Relaxed surfaces of CaSnPd2 (Fm-3m)

Miller indices refer to the conventional cell with roughly a = 6.8 Å. A slab's termination, or an adsorbate's site, needn't be the most stable one. Unless it was free, the lattice is the bulk crystal's, which may come from another functional.

A (110) slab (4 Ca, 8 Pd and 4 Sn atoms), relaxed in r2SCAN with the first 8 atoms held:
16
Lattice="4.7539 0 0 0 6.723 0 0 0 22.1508" pbc="T T F"
Sn 2.377 0 9.887
Pd 0 1.681 9.887
Ca 2.377 3.362 9.887
Pd 0 5.042 9.887
Ca 0 0 12.264
Pd 2.377 1.681 12.264
Sn 0 3.362 12.264
Pd 2.377 5.042 12.264
Ca 0 0 7.315
Sn 0 3.362 7.579
Pd 2.377 1.82 7.714
Pd 2.377 4.903 7.714
Pd 0 1.542 14.437
Pd 0 5.181 14.437
Sn 2.377 0 14.572
Ca 2.377 3.362 14.836

A (110) slab (4 Ca, 8 Pd and 4 Sn atoms), relaxed in r2SCAN with the first 8 atoms held:
16
Lattice="4.7539 0 0 0 6.723 0 0 0 22.1508" pbc="T T F"
Ca 0 0 6.065
Sn 0 3.362 6.329
Pd 2.377 1.82 6.464
Pd 2.377 4.903 6.464
Sn 2.377 0 8.637
Pd 0 1.681 8.637
Ca 2.377 3.362 8.637
Pd 0 5.042 8.637
Ca 0 0 10.934
Sn 0 3.362 11.196
Pd 2.377 1.905 11.436
Pd 2.377 4.818 11.436
Pd 0 1.461 13.261
Pd 0 5.262 13.261
Sn 2.377 0 13.436
Ca 2.377 3.362 13.905

A (110) slab with H added as an adsorbate (8 Ca, 1 H, 16 Pd and 8 Sn atoms), relaxed in r2SCAN with the first 16 atoms held:
33
Lattice="4.7539 6.723 0 -4.7539 6.723 0 0 0 22.1508" pbc="T T F"
Ca 0 0 6.065
Ca 0 6.723 6.065
Sn 0 3.362 6.329
Sn 0 10.085 6.329
Pd -2.377 4.903 6.464
Pd 2.377 4.903 6.464
Pd -2.377 8.543 6.464
Pd 2.377 8.543 6.464
Pd 0 1.681 8.637
Ca -2.377 3.362 8.637
Ca 2.377 3.362 8.637
Pd 0 5.042 8.637
Sn -2.377 6.723 8.637
Sn 2.377 6.723 8.637
Pd 0 8.404 8.637
Pd 0 11.765 8.637
Ca 0.099 6.693 10.945
Ca 4.655 6.753 10.945
Sn 0 3.362 11.073
Pd -2.391 4.989 11.217
Pd -2.363 8.457 11.217
Sn 0 10.085 11.271
Pd 2.378 4.673 11.531
Pd 2.376 8.773 11.531
Pd 0.005 1.666 13.34
Pd -0.005 5.057 13.34
Pd -0.007 8.074 13.266
Pd 0.007 12.095 13.266
Sn -2.377 6.723 13.375
Sn 2.377 6.723 13.399
Ca -2.29 10.019 13.952
Ca 2.29 10.15 13.952
H 0 3.362 14.149

A (110) slab with H added as an adsorbate (8 Ca, 1 H, 16 Pd and 8 Sn atoms), relaxed in r2SCAN with the first 16 atoms held:
33
Lattice="4.7539 6.723 0 -4.7539 6.723 0 0 0 22.1508" pbc="T T F"
Ca 0 0 6.065
Ca 0 6.723 6.065
Sn 0 3.362 6.329
Sn 0 10.085 6.329
Pd -2.377 4.903 6.464
Pd 2.377 4.903 6.464
Pd -2.377 8.543 6.464
Pd 2.377 8.543 6.464
Pd 0 1.681 8.637
Ca -2.377 3.362 8.637
Ca 2.377 3.362 8.637
Pd 0 5.042 8.637
Sn -2.377 6.723 8.637
Sn 2.377 6.723 8.637
Pd 0 8.404 8.637
Pd 0 11.765 8.637
Ca 0.012 6.723 10.925
Ca 4.735 6.723 10.953
Sn -0.003 3.349 11.208
Sn -0.003 10.097 11.208
Pd -2.386 4.828 11.424
Pd -2.386 8.618 11.424
Pd 2.379 4.787 11.473
Pd 2.379 8.659 11.473
Pd -0.007 5.225 13.271
Pd -0.007 8.221 13.271
Pd -0.006 1.409 13.368
Sn -2.296 6.723 13.38
Sn 2.285 6.723 13.393
Pd -0.006 12.037 13.368
Ca 2.367 3.348 13.916
Ca -2.387 3.375 13.916
H -4.75 6.723 14.431

A (110) slab with CO added as an adsorbate (1 C, 8 Ca, 1 O, 16 Pd and 8 Sn atoms), relaxed in r2SCAN with the first 16 atoms held:
34
Lattice="4.7539 6.723 0 -4.7539 6.723 0 0 0 22.1508" pbc="T T F"
Ca 0 0 6.065
Ca 0 6.723 6.065
Sn 0 3.362 6.329
Sn 0 10.085 6.329
Pd -2.377 4.903 6.464
Pd 2.377 4.903 6.464
Pd -2.377 8.543 6.464
Pd 2.377 8.543 6.464
Pd 0 1.681 8.637
Ca -2.377 3.362 8.637
Ca 2.377 3.362 8.637
Pd 0 5.042 8.637
Sn -2.377 6.723 8.637
Sn 2.377 6.723 8.637
Pd 0 8.404 8.637
Pd 0 11.765 8.637
Ca -0.008 6.746 10.963
Sn -0.012 10.085 11.011
Ca -0.008 13.423 10.963
Sn -0.024 3.362 11.285
Pd 2.361 4.799 11.462
Pd -2.393 8.647 11.462
Pd -2.412 4.762 11.615
Pd 2.342 8.684 11.615
Pd -0.005 1.303 13.314
Pd -0.005 5.42 13.314
Pd -0.017 8.498 13.382
Pd -0.017 11.671 13.382
Sn -2.377 6.748 13.455
Sn 2.377 6.698 13.455
Ca 2.164 3.362 13.99
Ca -2.053 3.362 14.155
C 0.036 10.085 14.73
O 0.82 10.085 15.649

A (110) slab with CO added as an adsorbate (1 C, 8 Ca, 1 O, 16 Pd and 8 Sn atoms), relaxed in r2SCAN with the first 16 atoms held:
34
Lattice="4.7539 6.723 0 -4.7539 6.723 0 0 0 22.1508" pbc="T T F"
Ca 0 0 6.065
Ca 0 6.723 6.065
Sn 0 3.362 6.329
Sn 0 10.085 6.329
Pd -2.377 4.903 6.464
Pd 2.377 4.903 6.464
Pd -2.377 8.543 6.464
Pd 2.377 8.543 6.464
Pd 0 1.681 8.637
Ca -2.377 3.362 8.637
Ca 2.377 3.362 8.637
Pd 0 5.042 8.637
Sn -2.377 6.723 8.637
Sn 2.377 6.723 8.637
Pd 0 8.404 8.637
Pd 0 11.765 8.637
Ca 4.627 6.758 10.931
Ca 0.134 6.764 10.954
Sn -0.006 10.104 11.09
Sn -0.02 3.377 11.25
Pd -2.382 4.98 11.239
Pd -2.351 8.475 11.278
Pd 2.376 4.668 11.57
Pd 2.322 8.844 11.747
Pd 0.027 11.936 13.197
Pd 0.018 1.44 13.281
Pd 0.008 5.36 13.27
Sn -2.401 6.704 13.357
Sn 2.417 6.698 13.45
Pd -0.004 8.294 13.51
Ca 2.317 3.297 13.98
Ca -2.156 3.508 14.103
C 0.094 9.444 15.064
O 0.913 9.805 15.843

A (110) slab with CO added as an adsorbate (1 C, 8 Ca, 1 O, 16 Pd and 8 Sn atoms), relaxed in r2SCAN with the first 16 atoms held:
34
Lattice="4.7539 6.723 0 -4.7539 6.723 0 0 0 22.1508" pbc="T T F"
Ca 0 0 6.065
Ca 0 6.723 6.065
Sn 0 3.362 6.329
Sn 0 10.085 6.329
Pd -2.377 4.903 6.464
Pd 2.377 4.903 6.464
Pd -2.377 8.543 6.464
Pd 2.377 8.543 6.464
Pd 0 1.681 8.637
Ca -2.377 3.362 8.637
Ca 2.377 3.362 8.637
Pd 0 5.042 8.637
Sn -2.377 6.723 8.637
Sn 2.377 6.723 8.637
Pd 0 8.404 8.637
Pd 0 11.765 8.637
Ca 0 0.071 10.928
Ca 0 6.81 10.974
Sn 0 10.14 11.131
Sn 0 3.409 11.24
Pd -2.384 4.861 11.401
Pd 2.384 4.861 11.401
Pd -2.327 8.716 11.567
Pd 2.327 8.716 11.567
Pd 0 12.015 13.21
Pd 0 1.491 13.277
Pd 0 5.358 13.26
Sn -2.395 6.737 13.421
Sn 2.395 6.737 13.421
Pd 0 8.333 13.626
Ca -2.302 3.456 13.972
Ca 2.302 3.456 13.972
C 0 9.01 15.404
O 0 9.139 16.557

A (110) slab (8 Ca, 16 Pd and 8 Sn atoms), relaxed in r2SCAN with the first 16 atoms held:
32
Lattice="4.7539 6.723 0 -4.7539 6.723 0 0 0 22.1508" pbc="T T F"
Ca 0 0 6.065
Ca 0 6.723 6.065
Sn 0 3.362 6.329
Sn 0 10.085 6.329
Pd -2.377 4.903 6.464
Pd 2.377 4.903 6.464
Pd -2.377 8.543 6.464
Pd 2.377 8.543 6.464
Pd 0 1.681 8.637
Ca -2.377 3.362 8.637
Ca 2.377 3.362 8.637
Pd 0 5.042 8.637
Sn -2.377 6.723 8.637
Sn 2.377 6.723 8.637
Pd 0 8.404 8.637
Pd 0 11.765 8.637
Ca -0.001 0 10.937
Ca -0.001 6.723 10.937
Sn -0.001 3.362 11.209
Sn -0.002 10.085 11.202
Pd -2.38 4.812 11.447
Pd 2.374 8.634 11.447
Pd 2.378 4.81 11.456
Pd -2.376 8.636 11.456
Pd -0.001 1.456 13.267
Pd -0.001 5.267 13.267
Pd 0 8.179 13.267
Pd 0 11.99 13.267
Sn -2.377 6.721 13.445
Sn 2.377 6.725 13.445
Ca -2.373 10.085 13.921
Ca 2.369 10.085 13.916
